Relaxed structures: P4/mmm TiAl(101) on Cmcm MgTi2O5(001)

4 cells of TiAl(101) on 3 of MgTi2O5(001), with [1-2-1] along [310]; the film is strained by −0.3% and −1.7% in the plane and +0.4% along its normal. The learned potential PET-MAD placed the film on the substrate, for up to three pairs of terminations. DFT then relaxed up to 6 Å on each side of the interface, with the rest of the substrate held and the rest of the film rigid, and the same atoms of each slab alone.

The interface (20 Al, 12 Mg, 60 O and 44 Ti atoms), relaxed in r2SCAN+rVV10:
136
Lattice="5.5974 4.8526 0 -5.5974 4.8526 0 0 0 43.2" pbc="T T F"
O -1.865 2.626 6.738
O 1.867 2.626 6.738
O 0.001 7.479 6.738
Mg 0 2.023 6.862
Mg -1.866 6.875 6.862
Mg 1.865 6.875 6.862
O -0.001 0.435 7.954
O -1.867 5.288 7.954
O 1.864 5.288 7.954
Ti -1.867 3.538 8.432
Ti 1.865 3.538 8.432
Ti -0.001 8.39 8.432
O -0.002 3.073 8.589
O -1.867 7.925 8.589
O 1.864 7.925 8.589
Ti 0.002 1.262 9.832
O -1.867 1.778 9.765
O 1.865 1.778 9.765
Ti -1.864 6.115 9.832
Ti 1.868 6.115 9.832
O -0.001 6.631 9.765
O -1.865 4.399 10.276
O 1.866 4.399 10.276
O 0 9.252 10.276
O 0 2.116 11.636
Mg -1.866 2.945 11.636
Mg 1.866 2.945 11.636
O -1.866 6.968 11.636
O 1.866 6.968 11.636
Mg 0 7.798 11.636
O -1.866 4.396 12.996
O 1.866 4.396 12.996
O 0 9.249 12.996
Ti 0 1.293 13.462
O -1.866 1.808 13.506
O 1.866 1.808 13.506
Ti -1.866 6.145 13.462
Ti 1.866 6.145 13.462
O 0 6.661 13.506
O 0 3.044 14.751
Ti -1.866 3.56 14.795
Ti 1.866 3.56 14.795
O -1.866 7.897 14.751
O 1.866 7.897 14.751
Ti 0 8.412 14.795
O 0 0.456 15.261
O -1.866 5.309 15.261
O 1.866 5.309 15.261
Mg 0 1.907 16.621
O -1.866 2.737 16.621
O 1.866 2.737 16.621
Mg -1.866 6.76 16.621
Mg 1.866 6.76 16.621
O 0 7.589 16.621
O 0 0.456 17.981
O -1.866 5.309 17.981
O 1.866 5.309 17.981
Ti -1.866 3.56 18.447
Ti 1.866 3.56 18.447
Ti 0 8.412 18.447
O 0 3.044 18.491
O -1.866 7.897 18.491
O 1.866 7.897 18.491
O -1.866 1.808 19.736
O 1.866 1.808 19.736
O 0 6.661 19.736
Ti 0 1.293 19.78
Ti -1.866 6.145 19.78
Ti 1.866 6.145 19.78
O -1.866 4.396 20.246
O 1.866 4.396 20.246
O 0 9.249 20.246
O 0.013 2.13 21.611
Mg -1.869 2.935 21.59
Mg 1.883 2.947 21.6
O -1.87 6.933 21.643
O 1.862 6.938 21.633
Mg -0.005 7.768 21.573
O -0.033 9.235 22.908
O -1.907 4.395 22.977
O 2.013 4.376 23.004
Ti 0.008 1.272 23.416
O -1.867 1.745 23.488
O 1.895 1.75 23.537
Ti -1.858 6.109 23.462
Ti 1.862 6.116 23.451
O -0.013 6.618 23.471
O 0.008 3.074 24.566
O 1.86 7.879 24.631
Ti 0.042 8.355 24.634
Ti -1.847 3.412 24.685
Ti 1.845 3.449 24.735
O -1.818 7.792 24.924
O -0.02 0.473 25.194
O 1.638 5.299 25.331
O -1.728 5.246 25.387
Ti -0.24 5.086 26.936
Al -1.656 7.678 26.92
Ti -2.894 5.106 27.046
Ti -0.169 0.304 27.093
Ti 2.481 5.152 27.082
Al 1.168 7.65 27.215
Al -1.621 2.649 27.322
Al 1.21 2.68 27.316
Al -4.413 4.294 29.424
Al -1.605 4.274 29.412
Al 1.176 4.284 29.421
Al 3.978 4.284 29.382
Ti -0.238 6.698 29.365
Ti -0.211 1.858 29.521
Ti -2.976 6.702 29.453
Ti 2.547 6.719 29.486
Ti -3.016 3.436 31.745
Ti -0.218 3.436 31.745
Ti 2.581 3.436 31.745
Al -4.416 5.863 31.745
Al -1.617 5.863 31.745
Al 1.182 5.863 31.745
Al 3.98 5.863 31.745
Ti -0.218 8.289 31.745
Ti -3.017 5.019 34.04
Ti -0.219 5.019 34.04
Ti 2.58 5.019 34.04
Ti 5.379 5.019 34.04
Al -1.616 2.592 34.065
Al 1.183 2.592 34.065
Al -1.616 7.444 34.065
Al 1.183 7.444 34.065
Ti -0.219 1.744 36.329
Ti -3.018 6.596 36.329
Ti -0.219 6.596 36.329
Ti 2.58 6.596 36.329
Al -4.417 4.158 36.459
Al -1.618 4.158 36.459
Al 1.18 4.158 36.459
Al 3.979 4.158 36.459

The strained slab of P4/mmm TiAl(101) alone (20 Al and 20 Ti atoms), relaxed in r2SCAN+rVV10:
40
Lattice="5.5974 4.8526 0 -5.5974 4.8526 0 0 0 23.04" pbc="T T F"
Al -1.608 2.702 6.818
Al 1.191 2.702 6.818
Al -1.608 7.555 6.818
Al 1.191 7.555 6.818
Ti -0.209 0.257 6.978
Ti -3.007 5.109 6.978
Ti -0.209 5.109 6.978
Ti 2.59 5.109 6.978
Ti -0.209 1.831 9.22
Al -4.406 4.248 9.206
Al -1.608 4.248 9.206
Al 1.191 4.248 9.206
Al 3.99 4.248 9.206
Ti -3.007 6.683 9.22
Ti -0.209 6.683 9.22
Ti 2.59 6.683 9.22
Ti -3.007 3.407 11.518
Ti -0.208 3.407 11.518
Ti 2.59 3.407 11.518
Al -4.407 5.833 11.518
Al -1.608 5.833 11.518
Al 1.191 5.833 11.518
Al 3.99 5.833 11.518
Ti -0.208 8.259 11.518
Al -1.606 2.562 13.838
Al 1.192 2.562 13.838
Ti -3.008 4.989 13.813
Ti -0.209 4.989 13.813
Ti 2.589 4.989 13.813
Ti 5.388 4.989 13.813
Al -1.606 7.415 13.838
Al 1.192 7.415 13.838
Ti -0.21 1.714 16.102
Ti -3.009 6.567 16.102
Ti -0.21 6.567 16.102
Ti 2.589 6.567 16.102
Al -4.408 4.128 16.232
Al -1.609 4.128 16.232
Al 1.19 4.128 16.232
Al 3.988 4.128 16.232

The interface (20 Al, 12 Mg, 60 O and 44 Ti atoms), relaxed in r2SCAN+rVV10:
136
Lattice="5.5974 4.8526 0 -5.5974 4.8526 0 0 0 44.8" pbc="T T F"
O -1.867 4.427 7.29
O 1.865 4.427 7.29
O -0.001 9.279 7.29
O -1.866 1.772 7.769
O 1.866 1.772 7.769
O 0 6.624 7.769
Ti -0.002 1.22 7.939
Ti -1.868 6.073 7.939
Ti 1.864 6.073 7.939
O 0 3.031 9.03
Ti -1.867 3.481 8.952
Ti 1.864 3.481 8.952
O -1.866 7.883 9.03
O 1.866 7.883 9.03
Ti -0.001 8.333 8.952
O -0.001 0.427 9.578
O -1.867 5.279 9.578
O 1.865 5.279 9.578
Mg 0 1.929 10.936
O -1.866 2.743 10.884
O 1.866 2.743 10.884
Mg -1.866 6.781 10.936
Mg 1.865 6.782 10.936
O 0 7.596 10.884
O 0 0.456 12.26
O -1.866 5.309 12.26
O 1.866 5.309 12.26
Ti -1.866 3.56 12.726
Ti 1.866 3.56 12.726
Ti 0 8.412 12.726
O 0 3.044 12.77
O -1.866 7.897 12.77
O 1.866 7.897 12.77
O -1.866 1.808 14.015
O 1.866 1.808 14.015
O 0 6.661 14.015
Ti 0 1.293 14.059
Ti -1.866 6.145 14.059
Ti 1.866 6.145 14.059
O -1.866 4.396 14.525
O 1.866 4.396 14.525
O 0 9.249 14.525
O 0 2.116 15.884
Mg -1.866 2.945 15.884
Mg 1.866 2.945 15.884
O -1.866 6.968 15.884
O 1.866 6.968 15.884
Mg 0 7.798 15.884
O -1.866 4.396 17.244
O 1.866 4.396 17.244
O 0 9.249 17.244
Ti 0 1.293 17.71
Ti -1.866 6.145 17.71
Ti 1.866 6.145 17.71
O -1.866 1.808 17.754
O 1.866 1.808 17.754
O 0 6.661 17.754
O 0 3.044 18.999
Ti -1.866 3.56 19.043
Ti 1.866 3.56 19.043
O -1.866 7.897 18.999
O 1.866 7.897 18.999
Ti 0 8.412 19.043
O 0 0.456 19.509
O -1.866 5.309 19.509
O 1.866 5.309 19.509
Mg 0.009 1.907 20.865
O -1.853 2.744 20.883
O 1.875 2.738 20.898
Mg -1.858 6.754 20.871
Mg 1.872 6.755 20.87
O 0 7.594 20.881
O 0.016 0.473 22.241
O 1.88 5.28 22.244
O -1.83 5.327 22.259
Ti 1.884 3.529 22.708
Ti -1.859 3.575 22.669
O 1.877 7.926 22.726
Ti 0.019 8.432 22.665
O 0.018 3.049 22.781
O -1.852 7.904 22.782
O -1.878 1.821 23.95
Ti 1.882 6.101 23.999
O 0.043 6.677 23.972
Ti 0.003 1.318 24.051
O 1.892 1.825 24.096
Ti -1.825 6.158 24.074
O -1.873 4.42 24.518
O 0.023 9.282 24.503
O 1.88 4.39 24.556
Mg -1.922 2.936 25.697
Mg 0.117 7.821 25.699
O -0.119 2.03 25.916
Mg 1.878 2.915 25.851
O 1.893 6.883 25.878
O -1.686 6.859 25.981
Ti -0.556 1.756 27.83
Ti 1.943 6.636 27.8
Ti -1.041 6.574 27.862
Al -2.188 4.128 28.28
Al 0.649 4.231 28.276
Al 3.404 4.274 28.273
Al 0.604 9.032 28.266
Ti -3.56 6.576 28.503
Al -2.173 2.585 30.441
Al 0.629 7.451 30.434
Al 0.587 2.64 30.529
Ti 2.026 5.03 30.546
Ti -0.789 5.06 30.524
Ti 4.851 5.073 30.54
Al -2.116 7.501 30.526
Ti -3.565 5.034 30.601
Al 0.634 1.021 32.827
Ti -3.564 3.448 32.827
Ti -0.766 3.448 32.827
Ti 2.033 3.448 32.827
Al -2.165 5.874 32.827
Al 0.634 5.874 32.827
Al 3.433 5.874 32.827
Ti -0.766 8.3 32.827
Ti -0.766 1.865 35.122
Ti 2.032 1.865 35.122
Al -2.164 4.292 35.147
Al 0.635 4.292 35.147
Al 3.434 4.292 35.147
Ti -0.766 6.718 35.122
Ti 2.032 6.718 35.122
Al 0.635 9.145 35.147
Ti -3.566 5.14 37.411
Ti -0.767 5.14 37.411
Ti 2.032 5.14 37.411
Ti 4.831 5.14 37.411
Al -2.166 2.726 37.541
Al 0.633 2.726 37.541
Al -2.166 7.579 37.541
Al 0.633 7.579 37.541
